Relaxed structures: P6/mmm ZrB2(10-11) on Fm-3m MgO(100)

5 cells of ZrB2(10-11) on 8 of MgO(100), with [01-1-1] along [01-3]; the film is strained by +1.7% and −2.9% in the plane and +0.2% along its normal. The learned potential PET-MAD placed the film on the substrate, for up to three pairs of terminations. DFT then relaxed up to 6 Å on each side of the interface, with the rest of the substrate held and the rest of the film rigid, and the same atoms of each slab alone.

The interface (60 B, 72 Mg, 72 O and 30 Zr atoms), relaxed in r2SCAN+rVV10:
234
Lattice="2.9591 5.9181 0 -8.8772 5.9181 0 0 0 44.8" pbc="T T F"
O -1.482 1.479 7.151
Mg -2.962 2.959 7.167
Mg -0.003 2.959 7.167
O -4.441 4.438 7.151
O -1.482 4.438 7.151
O 1.477 4.438 7.151
Mg -5.921 5.918 7.167
Mg -2.962 5.918 7.167
Mg -0.003 5.918 7.167
Mg 2.956 5.918 7.167
O -7.4 7.397 7.151
O -4.441 7.397 7.151
O -1.482 7.397 7.151
Mg -5.921 8.877 7.167
Mg -2.962 8.877 7.167
O -4.441 10.357 7.151
Mg -1.482 1.479 9.255
O -2.962 2.958 9.274
O -0.003 2.958 9.274
Mg -4.441 4.439 9.255
Mg -1.482 4.439 9.255
Mg 1.477 4.439 9.255
O -5.921 5.918 9.274
O -2.962 5.918 9.274
O -0.003 5.918 9.274
O 2.956 5.918 9.274
Mg -7.4 7.397 9.255
Mg -4.441 7.397 9.255
Mg -1.482 7.397 9.255
O -5.921 8.877 9.274
O -2.962 8.877 9.274
Mg -4.441 10.357 9.255
Mg -2.961 2.959 11.35
Mg -0.002 2.959 11.35
Mg -5.92 5.918 11.35
Mg -2.961 5.918 11.35
Mg -0.002 5.918 11.35
Mg 2.957 5.918 11.35
Mg -5.92 8.877 11.35
Mg -2.961 8.877 11.35
O -1.481 1.479 11.367
O -4.44 4.438 11.367
O -1.481 4.438 11.367
O 1.478 4.438 11.367
O -7.399 7.397 11.367
O -4.44 7.397 11.367
O -1.481 7.397 11.367
O -4.44 10.356 11.367
O 0 0 13.45
Mg -1.479 1.48 13.45
O -2.959 2.959 13.45
O 0 2.959 13.45
Mg -4.439 4.439 13.45
Mg -1.479 4.439 13.45
Mg 1.48 4.439 13.45
O -5.918 5.918 13.45
O -2.959 5.918 13.45
O 0 5.918 13.45
Mg -7.398 7.398 13.45
Mg -4.439 7.398 13.45
Mg -1.479 7.398 13.45
O -5.918 8.877 13.45
O -2.959 8.877 13.45
Mg -4.439 10.357 13.45
Mg 0 0 15.542
O -1.479 1.48 15.542
Mg -2.959 2.959 15.542
Mg 0 2.959 15.542
O -4.439 4.439 15.542
O -1.479 4.439 15.542
O 1.48 4.439 15.542
Mg -5.918 5.918 15.542
Mg -2.959 5.918 15.542
Mg 0 5.918 15.542
O -7.398 7.398 15.542
O -4.439 7.398 15.542
O -1.479 7.398 15.542
Mg -5.918 8.877 15.542
Mg -2.959 8.877 15.542
O -4.439 10.357 15.542
O 0 0 17.635
Mg -1.479 1.48 17.635
O -2.959 2.959 17.635
O 0 2.959 17.635
Mg -4.439 4.439 17.635
Mg -1.479 4.439 17.635
Mg 1.48 4.439 17.635
O -5.918 5.918 17.635
O -2.959 5.918 17.635
O 0 5.918 17.635
Mg -7.398 7.398 17.635
Mg -4.439 7.398 17.635
Mg -1.479 7.398 17.635
O -5.918 8.877 17.635
O -2.959 8.877 17.635
Mg -4.439 10.357 17.635
O -1.48 1.48 19.735
Mg -2.964 2.957 19.74
Mg 0 2.956 19.728
O -4.44 4.437 19.737
O -1.479 4.436 19.727
O 1.482 4.442 19.732
Mg -8.874 5.918 19.74
Mg -5.922 5.914 19.736
Mg -2.958 5.918 19.725
Mg 0.005 5.922 19.734
O -7.397 7.394 19.733
O -4.437 7.398 19.728
O -1.477 7.401 19.738
Mg -5.915 8.88 19.728
Mg -2.952 8.88 19.74
O -4.435 10.357 19.737
Mg -1.484 1.478 21.84
O -0.02 2.941 21.803
Mg -4.451 4.441 21.849
Mg -1.483 4.439 21.801
Mg 1.499 4.441 21.826
O -2.962 5.911 21.787
O 0.03 5.937 21.831
Mg -7.409 7.4 21.833
Mg -4.429 7.401 21.8
O -5.898 8.886 21.799
O -2.977 2.95 21.882
O -8.869 5.923 21.883
O -5.944 5.899 21.853
Mg -1.462 7.395 21.859
O -2.932 8.896 21.871
Mg -4.432 10.352 21.851
O -1.477 4.455 23.793
Mg -2.96 5.922 23.834
O -4.415 7.382 23.782
Mg -0.027 3.017 23.864
O 1.511 4.389 23.857
O -7.419 7.465 23.906
Mg -5.893 8.828 23.875
Mg 0.036 5.841 23.953
Mg -5.947 6.013 23.971
O -1.457 7.315 24.013
Mg -2.93 8.808 24.042
Mg -2.966 3.023 24.064
O -4.463 4.533 24.09
Mg -5.902 11.822 24.087
O -1.489 1.512 24.169
O -4.434 10.298 24.158
B -5.328 7.417 26.441
Zr -1.516 1.45 26.507
B -2.367 3.86 26.497
Zr -4.465 4.947 26.528
B 0.563 5.067 26.46
B -8.309 6.231 26.532
B -2.41 8.611 26.512
Zr -4.489 9.785 26.548
Zr -1.519 6.221 26.614
Zr -7.427 8.531 26.62
B -3.655 2.71 27.03
B -0.689 3.878 26.985
B 2.244 5.08 27.026
B -6.599 6.253 26.995
B -3.67 7.435 27
B -0.307 2.81 28.45
B -6.212 5.176 28.437
B -3.274 6.353 28.444
B -0.296 7.542 28.442
B -6.226 9.905 28.445
Zr -2.435 4.022 28.868
Zr 0.522 5.207 28.865
Zr -8.353 6.388 28.869
Zr -5.396 7.575 28.864
Zr -2.436 8.758 28.868
B -1.602 1.682 29.17
B 1.353 2.861 29.168
B -4.562 5.229 29.165
B -1.609 6.415 29.165
B -4.564 9.969 29.165
B -4.186 4.204 30.649
B -1.227 5.388 30.647
B 1.732 6.57 30.648
B -7.144 7.755 30.65
B -4.186 8.938 30.646
Zr -0.394 3.038 31.009
Zr -6.31 5.406 31.006
Zr -3.355 6.589 31.006
Zr -0.392 7.774 31.007
Zr -6.312 10.141 31.007
B -2.526 4.258 31.371
B 0.433 5.442 31.371
B -8.444 6.626 31.371
B -5.485 7.809 31.371
B -2.526 8.993 31.371
B -2.151 3.231 32.816
B 0.808 4.414 32.816
B -8.069 5.598 32.816
B -5.11 6.782 32.816
B -2.151 7.965 32.816
Zr -1.323 0.902 33.174
Zr -4.282 4.453 33.174
Zr -1.323 5.636 33.174
Zr -7.242 8.003 33.174
Zr -4.282 9.187 33.174
B -0.491 3.298 33.53
B -6.41 5.665 33.53
B -3.45 6.849 33.53
B -0.491 8.033 33.53
B -6.409 10.4 33.53
B -0.118 2.264 34.997
B -6.036 4.632 34.997
B -3.077 5.815 34.997
B -0.118 6.999 34.997
B -6.036 9.366 34.997
Zr -2.246 3.476 35.31
Zr 0.713 4.659 35.31
Zr -8.164 5.843 35.31
Zr -5.205 7.027 35.31
Zr -2.246 8.21 35.31
B -1.414 1.142 35.704
B -4.373 4.693 35.704
B -1.414 5.876 35.704
B -7.332 8.243 35.704
B -4.373 9.427 35.704
B -3.992 3.63 37.241
B -1.033 4.813 37.241
B 1.927 5.997 37.241
B -6.951 7.181 37.241
B -3.992 8.364 37.241
Zr -0.201 2.493 37.49
Zr -6.119 4.86 37.49
Zr -3.16 6.043 37.49
Zr -0.201 7.227 37.49
Zr -6.119 9.594 37.49
B -2.31 3.656 37.739
B 0.649 4.839 37.739
B -8.228 6.023 37.739
B -5.269 7.207 37.739
B -2.31 8.39 37.739

The strained slab of P6/mmm ZrB2(10-11) alone (60 B and 30 Zr atoms), relaxed in r2SCAN+rVV10:
90
Lattice="2.9591 5.9181 0 -8.8772 5.9181 0 0 0 25.6" pbc="T T F"
B -2.361 3.886 7.159
B 0.598 5.07 7.159
B -8.28 6.253 7.159
B -5.321 7.437 7.159
B -2.361 8.621 7.159
Zr -1.508 1.462 7.344
Zr -4.467 5.013 7.344
Zr -1.508 6.197 7.344
Zr -7.426 8.564 7.344
Zr -4.467 9.748 7.344
B -3.642 2.722 7.692
B -0.683 3.906 7.692
B 2.276 5.089 7.692
B -6.601 6.273 7.692
B -3.642 7.457 7.692
B -0.289 2.821 9.153
B -6.207 5.188 9.153
B -3.248 6.372 9.153
B -0.289 7.556 9.153
B -6.207 9.923 9.153
Zr -2.414 4.036 9.576
Zr 0.545 5.219 9.576
Zr -8.333 6.403 9.576
Zr -5.374 7.587 9.576
Zr -2.414 8.77 9.576
B -1.587 1.691 9.872
B 1.372 2.874 9.872
B -4.546 5.242 9.872
B -1.587 6.425 9.872
B -4.546 9.976 9.872
B -4.167 4.212 11.357
B -1.208 5.395 11.357
B 1.751 6.579 11.357
B -7.126 7.763 11.357
B -4.167 8.946 11.357
Zr -0.375 3.05 11.714
Zr -6.293 5.417 11.714
Zr -3.334 6.601 11.714
Zr -0.375 7.785 11.714
Zr -6.293 10.152 11.714
B -2.507 4.268 12.079
B 0.453 5.451 12.079
B -8.425 6.635 12.079
B -5.466 7.819 12.079
B -2.507 9.002 12.079
B -2.132 3.24 13.525
B 0.827 4.424 13.525
B -8.05 5.607 13.525
B -5.091 6.791 13.525
B -2.132 7.974 13.525
Zr -1.304 0.911 13.882
Zr -4.263 4.462 13.882
Zr -1.304 5.646 13.882
Zr -7.222 8.013 13.882
Zr -4.263 9.196 13.882
B -0.472 3.307 14.238
B -6.39 5.675 14.238
B -3.431 6.858 14.238
B -0.472 8.042 14.238
B -6.39 10.409 14.238
B -0.099 2.274 15.705
B -6.017 4.641 15.705
B -3.058 5.825 15.705
B -0.099 7.008 15.705
B -6.017 9.375 15.705
Zr -2.227 3.485 16.018
Zr 0.732 4.669 16.018
Zr -8.145 5.852 16.018
Zr -5.186 7.036 16.018
Zr -2.227 8.22 16.018
B -1.395 1.151 16.412
B -4.354 4.702 16.412
B -1.395 5.886 16.412
B -7.313 8.253 16.412
B -4.354 9.436 16.412
B -3.973 3.639 17.949
B -1.013 4.823 17.949
B 1.946 6.006 17.949
B -6.932 7.19 17.949
B -3.973 8.373 17.949
Zr -0.182 2.502 18.198
Zr -6.1 4.869 18.198
Zr -3.141 6.053 18.198
Zr -0.182 7.236 18.198
Zr -6.1 9.604 18.198
B -2.291 3.665 18.447
B 0.668 4.848 18.447
B -8.209 6.032 18.447
B -5.25 7.216 18.447
B -2.291 8.399 18.447
